Relaxed point defects in C3H3O3N7 (P-1)

Each is one defect in a periodic cell, named by the atoms that it adds and removes. Nearby atoms may have rearranged, and its site needn't be the most stable one. Unless it was free, the lattice is the bulk crystal's, which may come from another functional.

Ge in place of one N atom (C18GeH18N41O18, charge +1), loosely relaxed in r2SCAN+rVV10:
96
Lattice="7.0213 -7.3782 -0.0198 -2.1119 -5.452 -8.9918 8.2395 7.1927 0.0103" pbc="T T T"
N 2.66 -7.112 -8.612
C 3.978 -7.023 -8.631
C 9.037 -7.033 -8.594
N 7.696 -7.029 -8.547
N 5.814 0.172 -8.498
C 7.135 0.222 -8.533
N 6.524 -4.013 -8.173
N 8.72 -3.918 -8.152
N 11.595 -4.11 -8.114
N 1.45 -4.001 -8.142
N 3.647 -3.872 -8.141
N 5.547 -11.191 -8.009
H 9.718 -3.854 -7.889
H 4.648 -3.808 -7.889
H -0.48 -3.763 -7.716
H 10.675 -6.239 -7.495
H 5.529 -6.133 -7.472
C 4.769 -6.912 -7.386
C 9.856 -6.949 -7.36
H 0.512 -6.163 -7.425
C 7.608 -3.966 -7.399
C 2.543 -3.944 -7.383
C 12.642 -4.051 -7.298
C 7.948 0.301 -7.298
O 5.463 -8.194 -7.236
O 3.398 -0.897 -7.155
O 8.541 -1.016 -7.144
H 4.12 -6.739 -6.522
H 9.242 -6.681 -6.495
O 7.252 -9.137 -6.418
N 6.585 -8.117 -6.411
O 10.268 -2.083 -6.36
H 7.325 0.528 -6.428
N 9.69 -1.015 -6.338
N 4.494 -0.901 -6.272
O 5.042 -1.982 -6.214
N 2.631 -3.996 -6.006
N 7.7 -4.018 -6.026
N 12.627 -4.084 -5.908
O 6.746 -7.113 -5.738
O 9.976 0.001 -5.734
O 4.759 0.125 -5.678
N 11.537 -4.43 -5.406
N 6.635 -4.206 -5.417
N 1.561 -4.142 -5.407
N 10.628 -4.697 -4.78
N 5.756 -4.38 -4.717
N 0.659 -4.266 -4.722
N 2.328 -1.161 -4.263
N 7.438 -1.222 -4.343
Ge 13.178 -1.974 -4.189
N 6.549 -1.381 -3.652
N 11.424 -1.885 -3.642
N 1.448 -1.327 -3.566
O 6.49 1.606 -3.42
O 3.383 -5.771 -3.342
O 8.274 -5.797 -3.242
N 5.477 -1.551 -3.05
N 10.396 -1.861 -2.974
N 0.38 -1.517 -2.954
O 3.005 -3.665 -2.858
O 6.136 3.702 -2.857
N 3.601 -4.721 -2.765
N 6.757 2.605 -2.804
N 8.537 -4.749 -2.68
O 7.942 -3.691 -2.72
H 5.966 -6.182 -2.469
H 3.878 1.11 -2.507
H 9.006 1.078 -2.539
O 4.673 -4.657 -1.866
O 9.683 -4.697 -1.87
O 7.772 2.647 -1.917
C 5.558 -1.605 -1.677
C 8.382 1.323 -1.676
C 5.296 -5.951 -1.635
C 10.546 -1.705 -1.602
C 0.457 -1.549 -1.574
H 7.559 0.617 -1.551
C 3.266 1.372 -1.639
H 12.743 0.495 -1.536
H 2.465 0.647 -1.493
H 3.45 -1.749 -1.189
H 13.605 -1.823 -1.089
H 8.421 -1.709 -1.076
N 4.445 -1.681 -0.931
N 11.652 -1.655 -0.853
N 6.636 -1.536 -0.893
N 9.445 -1.664 -0.831
N 1.54 -1.511 -0.811
N 7.581 5.604 -0.815
N 10.496 1.512 -0.467
N 5.407 1.565 -0.457
C 6.052 -5.834 -0.365
C 4.084 1.485 -0.411
C 9.174 1.454 -0.436
N 7.373 -5.763 -0.338

Ge in place of one N atom (C18GeH18N41O18, charge +3), loosely relaxed in r2SCAN+rVV10:
96
Lattice="7.0213 -7.3782 -0.0198 -2.1119 -5.452 -8.9918 8.2395 7.1927 0.0103" pbc="T T T"
N 7.649 -7.186 -8.589
N 2.675 -7.13 -8.61
C 3.993 -7.056 -8.592
C 8.999 -7.14 -8.599
N 5.782 0.159 -8.618
C 7.104 0.237 -8.618
N 5.569 -11.084 -8.148
N 11.614 -4.064 -8.14
N 1.391 -3.946 -8.115
N 6.498 -4.06 -8.045
N 8.699 -3.977 -8.041
N 3.59 -3.881 -7.975
H -0.442 -3.71 -7.899
H 9.693 -3.873 -7.791
H 4.585 -3.801 -7.683
H 10.65 -6.306 -7.574
H 0.467 -6.144 -7.496
C 9.832 -7.004 -7.376
H 5.458 -6.015 -7.436
C 12.702 -3.998 -7.389
C 7.894 0.33 -7.373
C 4.707 -6.802 -7.328
C 7.589 -3.972 -7.279
C 2.434 -3.881 -7.296
O 8.48 -0.992 -7.201
O 3.362 -0.94 -7.107
O 5.418 -8.052 -6.977
H 9.233 -6.673 -6.521
H 4.007 -6.585 -6.516
H 7.262 0.56 -6.511
N 6.56 -7.843 -6.28
O 10.104 -2.089 -6.27
N 9.56 -0.998 -6.339
N 4.514 -0.899 -6.275
O 5.034 -1.988 -6.16
O 7.161 -8.932 -6.067
N 12.769 -4.059 -5.991
O 6.881 -6.764 -5.859
N 7.681 -3.934 -5.907
N 2.369 -3.833 -5.906
O 4.819 0.163 -5.776
O 9.847 0.029 -5.744
N 11.691 -4.387 -5.439
N 1.284 -3.945 -5.393
N 6.623 -4.139 -5.293
N 10.79 -4.664 -4.813
N 0.307 -4.068 -4.781
N 5.743 -4.336 -4.6
Ge 5.85 -9.868 -4.522
N 7.484 -1.186 -4.312
N 2.509 -0.992 -4.171
N 11.106 -1.627 -3.971
N 6.613 -1.435 -3.625
N 1.586 -1.271 -3.581
O 3.228 -5.787 -3.305
O 8.371 -5.718 -3.265
O 6.37 1.341 -3.183
N 0.487 -1.598 -3.068
O 8.355 -3.544 -2.962
N 5.562 -1.701 -3.025
O 6.227 3.525 -2.968
N 10.662 -1.719 -2.938
N 8.77 -4.678 -2.792
O 2.798 -3.689 -2.835
N 3.429 -4.727 -2.736
N 6.736 2.383 -2.709
H 5.837 -6.078 -2.521
H 8.994 0.89 -2.389
H 3.961 0.968 -2.431
O 9.893 -4.7 -1.938
O 4.499 -4.625 -1.853
O 7.765 2.477 -1.857
C 5.196 -5.886 -1.656
C 5.626 -1.72 -1.654
C 0.484 -1.589 -1.669
C 10.522 -1.765 -1.594
C 3.335 1.332 -1.611
H 12.683 0.526 -1.52
H 2.463 0.691 -1.466
C 8.363 1.16 -1.537
H 7.533 0.467 -1.393
H 13.625 -1.873 -1.229
H 3.513 -1.838 -1.223
H 8.292 -1.791 -1.065
N 4.496 -1.753 -0.931
N 9.388 -1.782 -0.865
N 1.541 -1.511 -0.882
N 7.589 5.562 -0.944
N 11.626 -1.711 -0.85
N 6.691 -1.641 -0.843
N 7.327 -5.635 -0.463
C 6.006 -5.745 -0.423
N 10.47 1.39 -0.351
C 9.148 1.343 -0.308
C 4.097 1.455 -0.345
N 5.428 1.497 -0.298

Ge in place of one N atom (C18GeH18N41O18, atomic moments summing to 0.6 μB), loosely relaxed in r2SCAN+rVV10:
96
Lattice="7.0213 -7.3782 -0.0198 -2.1119 -5.452 -8.9918 8.2395 7.1927 0.0103" pbc="T T T"
N 2.64 -7.124 -8.59
C 3.96 -7.051 -8.645
C 9.042 -7.046 -8.607
N 5.733 0.166 -8.585
C 7.054 0.214 -8.588
N 7.716 -7.065 -8.534
N 5.563 -11.229 -8.064
N 6.546 -4.056 -8.107
N 11.611 -4.103 -8.1
N 1.449 -4.035 -8.111
N 3.65 -3.926 -8.086
N 8.739 -3.933 -8.063
H 4.649 -3.86 -7.83
H 9.735 -3.865 -7.797
H -0.457 -3.81 -7.786
H 10.697 -6.275 -7.516
H 0.401 -6.156 -7.456
H 5.546 -6.156 -7.538
C 9.865 -6.966 -7.379
C 4.796 -6.941 -7.429
O 5.502 -8.214 -7.304
C 12.683 -4.08 -7.313
C 2.535 -3.987 -7.341
C 7.622 -4 -7.324
C 7.842 0.299 -7.338
O 8.45 -1.006 -7.161
O 3.399 -0.92 -7.148
O 7.268 -9.181 -6.469
N 6.644 -8.14 -6.496
H 4.178 -6.775 -6.541
H 9.261 -6.691 -6.51
H 7.207 0.53 -6.478
O 10.16 -2.045 -6.281
N 9.58 -0.98 -6.313
N 4.488 -0.931 -6.272
O 5.029 -2.018 -6.188
N 2.616 -4.036 -5.964
O 6.852 -7.117 -5.871
N 7.695 -4.057 -5.948
N 12.737 -4.136 -5.934
O 4.766 0.105 -5.696
O 9.835 0.058 -5.738
N 11.656 -4.376 -5.368
N 6.63 -4.268 -5.355
N 1.539 -4.172 -5.369
N 10.762 -4.576 -4.698
N 5.744 -4.464 -4.668
N 0.637 -4.293 -4.685
Ge 4.745 -8.608 -4.349
N 7.36 -1.263 -4.346
N 2.35 -1.145 -4.293
N 11.444 -1.566 -3.629
N 6.473 -1.405 -3.65
N 1.464 -1.315 -3.599
O 8.358 -5.783 -3.274
O 3.306 -5.682 -3.286
O 6.489 1.466 -3.289
N 10.363 -1.654 -2.981
N 5.399 -1.559 -3.044
N 0.384 -1.505 -3.023
O 2.984 -3.572 -2.784
N 8.597 -4.746 -2.68
N 3.557 -4.643 -2.707
O 8.002 -3.689 -2.726
N 6.693 2.507 -2.695
O 6.061 3.549 -2.748
H 5.888 -6.155 -2.468
H 3.926 1.129 -2.481
H 9.076 1.064 -2.467
O 9.702 -4.712 -1.821
O 4.647 -4.602 -1.825
O 7.785 2.585 -1.834
C 5.5 -1.611 -1.671
C 5.241 -5.916 -1.618
C 10.53 -1.668 -1.626
C 0.424 -1.548 -1.646
C 8.429 1.296 -1.617
C 3.296 1.359 -1.616
H 7.642 0.547 -1.508
H 12.677 0.543 -1.508
H 2.5 0.621 -1.503
H 13.544 -1.812 -1.193
H 3.398 -1.745 -1.149
H 8.446 -1.725 -1.076
N 4.398 -1.677 -0.905
N 6.593 -1.561 -0.914
N 11.648 -1.627 -0.877
N 1.488 -1.515 -0.851
N 7.53 5.605 -0.912
N 9.45 -1.67 -0.825
C 6.031 -5.825 -0.369
N 7.353 -5.78 -0.386
C 4.097 1.45 -0.375
C 9.208 1.424 -0.367
N 5.418 1.517 -0.402
N 10.528 1.502 -0.382

Ge in place of one N atom (C18GeH18N41O18, charge +2, atomic moments summing to 0.7 μB), loosely relaxed in r2SCAN+rVV10:
96
Lattice="7.0213 -7.3782 -0.0198 -2.1119 -5.452 -8.9918 8.2395 7.1927 0.0103" pbc="T T T"
N 7.748 -7.181 -8.711
C 9.088 -7.15 -8.701
N 2.67 -7.095 -8.665
C 3.99 -7.008 -8.669
C 7.142 0.221 -8.576
N 5.82 0.154 -8.545
N 11.588 -4.071 -8.075
N 6.498 -4.038 -8.059
N 1.364 -3.942 -8.097
N 5.541 -11.104 -8.02
N 3.559 -3.862 -7.988
N 8.697 -3.938 -8.026
H 9.687 -3.836 -7.762
H -0.47 -3.711 -7.762
H 4.546 -3.775 -7.695
H 10.692 -6.305 -7.594
C 9.877 -7.017 -7.451
H 0.507 -6.145 -7.471
H 5.501 -6.022 -7.535
C 4.735 -6.79 -7.412
C 7.577 -3.952 -7.28
C 12.652 -3.997 -7.292
C 2.416 -3.877 -7.287
C 7.95 0.312 -7.34
O 8.563 -0.995 -7.173
O 3.421 -0.95 -7.173
O 5.42 -8.057 -7.087
H 9.237 -6.719 -6.616
H 4.057 -6.556 -6.587
H 7.325 0.534 -6.47
N 6.595 -7.884 -6.397
N 9.695 -0.959 -6.353
O 10.281 -2.027 -6.335
N 4.513 -0.91 -6.283
O 7.185 -8.961 -6.212
O 5.055 -1.988 -6.167
O 6.913 -6.8 -5.968
N 12.637 -4.033 -5.884
N 7.651 -3.926 -5.905
N 2.385 -3.845 -5.9
O 9.968 0.072 -5.769
O 4.776 0.144 -5.737
N 11.545 -4.42 -5.39
N 1.293 -3.982 -5.373
N 6.589 -4.164 -5.309
N 10.626 -4.736 -4.809
N 0.329 -4.106 -4.759
N 5.701 -4.382 -4.633
Ge 13.806 -2.601 -4.456
N 7.49 -1.192 -4.352
N 2.405 -1.066 -4.223
N 11.556 -1.854 -3.877
N 6.597 -1.407 -3.679
N 1.499 -1.284 -3.577
O 3.272 -5.791 -3.256
O 8.278 -5.818 -3.201
O 6.422 1.36 -3.242
N 10.64 -1.772 -3.126
N 5.528 -1.631 -3.092
N 0.414 -1.536 -3.004
O 8.121 -3.656 -2.859
O 6.188 3.524 -2.941
O 2.857 -3.687 -2.797
N 8.623 -4.754 -2.728
N 3.48 -4.729 -2.697
N 6.754 2.392 -2.727
H 5.899 -6.102 -2.447
H 9.035 0.945 -2.407
H 3.911 0.982 -2.418
O 9.781 -4.723 -1.924
O 7.756 2.497 -1.861
O 4.562 -4.628 -1.817
C 10.674 -1.78 -1.736
C 5.596 -1.653 -1.717
C 5.234 -5.9 -1.602
C 0.465 -1.558 -1.614
C 8.395 1.185 -1.553
C 3.281 1.332 -1.594
H 12.712 0.518 -1.491
H 7.584 0.465 -1.424
H 2.439 0.657 -1.437
H 3.486 -1.801 -1.259
H 8.531 -1.815 -1.269
H 13.604 -1.835 -1.133
N 9.542 -1.768 -1.01
N 4.471 -1.704 -0.985
N 11.747 -1.736 -0.947
N 6.667 -1.567 -0.924
N 1.547 -1.504 -0.854
N 7.588 5.582 -0.863
C 6.01 -5.768 -0.344
N 7.333 -5.666 -0.342
C 9.164 1.377 -0.316
N 10.486 1.44 -0.341
C 4.055 1.475 -0.339
N 5.382 1.53 -0.315
